Relaxed structures: F-43m BeTe(110) on I4/mmm Ca4Sb2O(001)

6 cells of BeTe(110) on 6 of Ca4Sb2O(001), with [1-1-1] along [010]; the film is strained by +1.5% and −4.3% in the plane and +0.8% along its normal. The learned potential PET-MAD placed the film on the substrate, for up to three pairs of terminations. DFT then relaxed up to 6 Å on each side of the interface, with the rest of the substrate held and the rest of the film rigid, and the same atoms of each slab alone.

The interface (60 Be, 72 Ca, 18 O, 36 Sb and 60 Te atoms), relaxed in r2SCAN+rVV10:
246
Lattice="9.358 0 0 0 14.0369 0 0 0 57.6" pbc="T T F"
Ca 0 0 7.29
Ca 4.679 0 7.29
Ca 0 4.679 7.29
Ca 4.679 4.679 7.29
Ca 0 9.357 7.29
Ca 4.679 9.357 7.29
Sb 2.336 2.341 7.527
Sb 7.015 2.341 7.527
Sb 2.336 7.02 7.527
Sb 7.015 7.02 7.527
Sb 2.336 11.699 7.527
Sb 7.015 11.699 7.527
Ca 0.001 2.338 9.817
Ca 4.68 2.338 9.817
O 0 4.677 9.759
Ca 2.338 4.676 9.816
O 4.679 4.677 9.759
Ca 7.017 4.676 9.816
Ca 0.001 7.017 9.817
Ca 4.68 7.017 9.817
O 0 9.356 9.759
Ca 2.338 9.355 9.816
O 4.679 9.356 9.759
Ca 7.017 9.355 9.816
Ca 0.001 11.696 9.817
Ca 4.68 11.696 9.817
O 0 14.035 9.759
Ca 2.338 14.034 9.816
O 4.679 14.035 9.759
Ca 7.017 14.034 9.816
Sb 2.339 2.34 12.084
Sb 7.019 2.34 12.084
Sb 2.339 7.019 12.084
Sb 7.019 7.019 12.084
Sb 2.339 11.697 12.084
Sb 7.019 11.697 12.084
Ca 0 0 12.506
Ca 4.679 0 12.506
Ca 0 4.679 12.506
Ca 4.679 4.679 12.506
Ca 0 9.358 12.506
Ca 4.679 9.358 12.506
Ca 2.339 2.34 15.26
Ca 7.019 2.34 15.26
Ca 2.339 7.019 15.26
Ca 7.019 7.019 15.26
Ca 2.339 11.697 15.26
Ca 7.019 11.697 15.26
Sb 0 0 15.682
Sb 4.679 0 15.682
Sb 0 4.679 15.682
Sb 4.679 4.679 15.682
Sb 0 9.358 15.682
Sb 4.679 9.358 15.682
Ca 2.339 0 17.946
Ca 7.019 0 17.946
Ca 0 2.34 17.946
O 2.339 2.34 17.946
Ca 4.679 2.34 17.946
O 7.019 2.34 17.946
Ca 2.339 4.679 17.946
Ca 7.019 4.679 17.946
Ca 0 7.019 17.946
O 2.339 7.019 17.946
Ca 4.679 7.019 17.946
O 7.019 7.019 17.946
Ca 2.339 9.358 17.946
Ca 7.019 9.358 17.946
Ca 0 11.697 17.946
O 2.339 11.697 17.946
Ca 4.679 11.697 17.946
O 7.019 11.697 17.946
Sb 0 0 20.21
Sb 4.679 0 20.21
Sb 0 4.679 20.21
Sb 4.679 4.679 20.21
Sb 0 9.358 20.21
Sb 4.679 9.358 20.21
Ca 2.339 2.34 20.632
Ca 7.019 2.34 20.632
Ca 2.339 7.019 20.632
Ca 7.019 7.019 20.632
Ca 2.339 11.697 20.632
Ca 7.019 11.697 20.632
Ca 0 0 23.386
Ca 4.679 0 23.386
Ca 0 4.679 23.386
Ca 4.679 4.679 23.386
Ca 0 9.358 23.386
Ca 4.679 9.358 23.386
Sb 2.339 2.34 23.808
Sb 7.019 2.34 23.808
Sb 2.339 7.019 23.808
Sb 7.019 7.019 23.808
Sb 2.339 11.697 23.808
Sb 7.019 11.697 23.808
Ca 2.343 0 26.075
Ca 7.013 0.002 26.097
Ca 4.679 2.349 26.099
Ca 9.351 2.339 26.082
Ca 2.36 4.675 26.095
O 4.673 4.683 26.053
Ca 6.997 4.683 26.093
Ca 0.004 7.022 26.094
Ca 4.681 7.009 26.094
O 0.008 9.352 26.144
Ca 2.335 9.364 26.104
Ca 7.025 9.354 26.081
Ca 0 11.697 26.087
Ca 4.678 11.7 26.09
O 9.345 0.009 26.152
O 0.006 4.677 26.19
O 4.676 9.357 26.177
O 4.687 14.035 26.152
Sb 2.344 2.314 28.337
Sb 7.028 7.021 28.327
Sb 2.324 11.73 28.326
Sb 6.98 2.365 28.414
Sb 7.036 11.673 28.365
Sb 2.358 7.016 28.451
Ca 0.01 0.024 28.638
Ca 0.001 4.661 28.602
Ca 4.674 9.366 28.632
Ca 9.335 9.354 28.689
Ca 4.696 14.015 28.675
Ca 4.674 4.698 28.813
Te 9.291 1.099 31.919
Te 9.281 8.144 31.94
Te 3.06 10.426 31.938
Te 3.043 3.478 31.951
Te 6.13 5.779 31.959
Te 6.105 12.864 31.977
Be 2.216 8.279 32.433
Be 2.199 1.331 32.473
Be 8.375 6.045 32.537
Be 8.372 13.046 32.529
Be 5.284 3.672 32.582
Be 5.282 10.73 32.577
Be 8.619 2.207 34.035
Be 8.628 9.227 34.047
Be 2.399 11.553 34.033
Te 6.24 2.193 34.139
Te 0.004 4.547 34.096
Be 2.413 4.545 34.065
Te 3.111 6.876 34.116
Be 5.491 6.877 34.061
Te 6.242 9.22 34.12
Te 9.356 11.559 34.093
Te 3.11 13.903 34.109
Be 5.496 13.906 34.091
Be 2.376 1.048 36.121
Te 9.348 1.05 36.086
Te 3.113 3.382 36.106
Be 5.503 3.394 36.13
Te 6.232 5.73 36.1
Be 8.62 5.728 36.119
Be 2.381 8.072 36.118
Te 9.352 8.066 36.091
Te 3.108 10.41 36.093
Be 5.498 10.406 36.126
Te 6.234 12.739 36.11
Be 8.624 12.745 36.115
Te 6.235 2.21 38.112
Be 8.621 2.214 38.114
Te 9.355 4.55 38.112
Be 2.383 4.554 38.114
Te 3.116 6.889 38.112
Be 5.502 6.893 38.114
Te 6.235 9.229 38.112
Be 8.621 9.233 38.114
Be 2.383 11.572 38.114
Te 9.355 11.568 38.112
Te 3.116 13.908 38.112
Be 5.502 13.912 38.114
Be 2.383 1.044 40.124
Te 9.355 1.041 40.123
Te 3.116 3.38 40.123
Be 5.502 3.384 40.124
Te 6.235 5.72 40.123
Be 8.621 5.723 40.124
Be 2.383 8.063 40.124
Te 9.355 8.059 40.123
Te 3.116 10.399 40.123
Be 5.502 10.402 40.124
Te 6.235 12.738 40.123
Be 8.621 12.742 40.124
Te 6.235 2.21 42.134
Be 8.621 2.214 42.135
Te 9.355 4.55 42.134
Be 2.383 4.554 42.135
Te 3.116 6.889 42.134
Be 5.502 6.893 42.135
Te 6.235 9.229 42.134
Be 8.621 9.233 42.135
Be 2.383 11.572 42.135
Te 9.355 11.568 42.134
Te 3.116 13.908 42.134
Be 5.502 13.912 42.135
Be 2.383 1.044 44.146
Te 9.355 1.041 44.145
Te 3.116 3.38 44.145
Be 5.502 3.384 44.146
Te 6.235 5.72 44.145
Be 8.621 5.723 44.146
Be 2.383 8.063 44.146
Te 9.355 8.059 44.145
Te 3.116 10.399 44.145
Be 5.502 10.402 44.146
Te 6.235 12.738 44.145
Be 8.621 12.742 44.146
Be 8.616 2.227 46.126
Be 2.378 4.567 46.126
Be 5.497 6.906 46.126
Be 8.616 9.246 46.126
Be 2.378 11.585 46.126
Be 5.497 13.925 46.126
Te 6.229 2.221 46.154
Te 9.349 4.561 46.154
Te 3.11 6.9 46.154
Te 6.229 9.24 46.154
Te 9.349 11.579 46.154
Te 3.11 13.919 46.154
Te 9.353 1.04 48.125
Te 3.114 3.38 48.125
Te 6.234 5.719 48.125
Te 9.353 8.059 48.125
Te 3.114 10.398 48.125
Te 6.234 12.738 48.125
Be 2.39 1.036 48.218
Be 5.51 3.376 48.218
Be 8.629 5.715 48.218
Be 2.39 8.055 48.218
Be 5.51 10.394 48.218
Be 8.629 12.733 48.218
Be 5.246 0.216 49.661
Be 8.366 2.555 49.661
Be 2.127 4.895 49.661
Be 5.246 7.234 49.661
Be 8.366 9.574 49.661
Be 2.127 11.914 49.661
Te 6.142 2.295 50.321
Te 9.261 4.634 50.321
Te 3.023 6.974 50.321
Te 6.142 9.313 50.321
Te 9.261 11.653 50.321
Te 3.023 13.992 50.321

The strained slab of F-43m BeTe(110) alone (60 Be and 60 Te atoms), relaxed in r2SCAN+rVV10:
120
Lattice="9.358 0 0 0 14.0369 0 0 0 32" pbc="T T F"
Te 9.258 1.137 6.807
Te 3.02 3.474 6.809
Te 6.138 5.814 6.809
Te 9.257 8.153 6.807
Te 3.019 10.495 6.807
Te 6.14 12.832 6.808
Be 2.125 1.395 7.47
Be 5.245 3.734 7.469
Be 8.362 6.073 7.468
Be 2.123 8.415 7.469
Be 5.244 10.752 7.469
Be 8.364 13.094 7.469
Be 8.627 2.217 8.91
Be 2.388 4.556 8.911
Be 5.507 6.896 8.911
Be 8.626 9.235 8.911
Be 2.386 11.575 8.91
Be 5.508 13.914 8.911
Te 6.232 2.221 9.003
Te 9.351 4.561 9.002
Te 3.113 6.9 9.003
Te 6.232 9.24 9.002
Te 9.35 11.579 9.002
Te 3.112 13.918 9.004
Be 2.376 1.064 11.003
Te 9.346 1.059 10.974
Te 3.108 3.397 10.974
Be 5.496 3.404 11.003
Te 6.228 5.738 10.973
Be 8.615 5.743 11.003
Be 2.377 8.082 11.003
Te 9.348 8.077 10.973
Te 3.108 10.416 10.973
Be 5.495 10.421 11.003
Te 6.228 12.755 10.974
Be 8.615 12.762 11.003
Te 6.233 2.218 12.984
Be 8.619 2.222 12.986
Be 2.38 4.561 12.986
Te 9.352 4.558 12.984
Te 3.114 6.897 12.984
Be 5.5 6.901 12.986
Te 6.233 9.237 12.984
Be 8.619 9.24 12.986
Be 2.38 11.58 12.986
Te 9.352 11.576 12.984
Te 3.114 13.916 12.984
Be 5.5 13.919 12.986
Te 9.352 1.048 14.995
Be 2.38 1.052 14.996
Te 3.114 3.388 14.995
Be 5.5 3.392 14.996
Te 6.233 5.727 14.995
Be 8.619 5.731 14.996
Be 2.38 8.071 14.996
Te 9.352 8.067 14.995
Te 3.114 10.406 14.995
Be 5.5 10.41 14.996
Te 6.233 12.746 14.995
Be 8.619 12.75 14.996
Te 6.233 2.218 17.006
Be 8.619 2.222 17.007
Be 2.38 4.561 17.007
Te 9.352 4.558 17.006
Te 3.114 6.897 17.006
Be 5.5 6.901 17.007
Te 6.233 9.237 17.006
Be 8.619 9.24 17.007
Be 2.38 11.58 17.007
Te 9.352 11.576 17.006
Te 3.114 13.916 17.006
Be 5.5 13.919 17.007
Te 9.352 1.048 19.016
Be 2.38 1.052 19.018
Te 3.114 3.388 19.016
Be 5.5 3.392 19.018
Te 6.233 5.727 19.016
Be 8.619 5.731 19.018
Be 2.38 8.071 19.018
Te 9.352 8.067 19.016
Te 3.114 10.406 19.016
Be 5.5 10.41 19.018
Te 6.233 12.746 19.016
Be 8.619 12.75 19.018
Te 6.227 2.229 21.026
Be 8.614 2.235 20.998
Be 2.375 4.575 20.998
Te 9.346 4.568 21.026
Te 3.108 6.908 21.026
Be 5.495 6.914 20.998
Te 6.227 9.247 21.026
Be 8.614 9.254 20.998
Be 2.375 11.593 20.998
Te 9.346 11.587 21.026
Te 3.108 13.926 21.026
Be 5.495 13.933 20.998
Te 9.351 1.048 22.997
Te 3.112 3.388 22.997
Te 6.231 5.727 22.997
Te 9.351 8.066 22.997
Te 3.112 10.406 22.997
Te 6.231 12.745 22.997
Be 2.388 1.044 23.09
Be 5.507 3.383 23.09
Be 8.627 5.723 23.09
Be 2.388 8.062 23.09
Be 5.507 10.402 23.09
Be 8.627 12.741 23.09
Be 5.244 0.224 24.533
Be 8.363 2.563 24.533
Be 2.124 4.903 24.533
Be 5.244 7.242 24.533
Be 8.363 9.582 24.533
Be 2.124 11.921 24.533
Te 6.139 2.302 25.193
Te 9.259 4.642 25.193
Te 3.02 6.981 25.193
Te 6.139 9.321 25.193
Te 9.259 11.66 25.193
Te 3.02 14 25.193
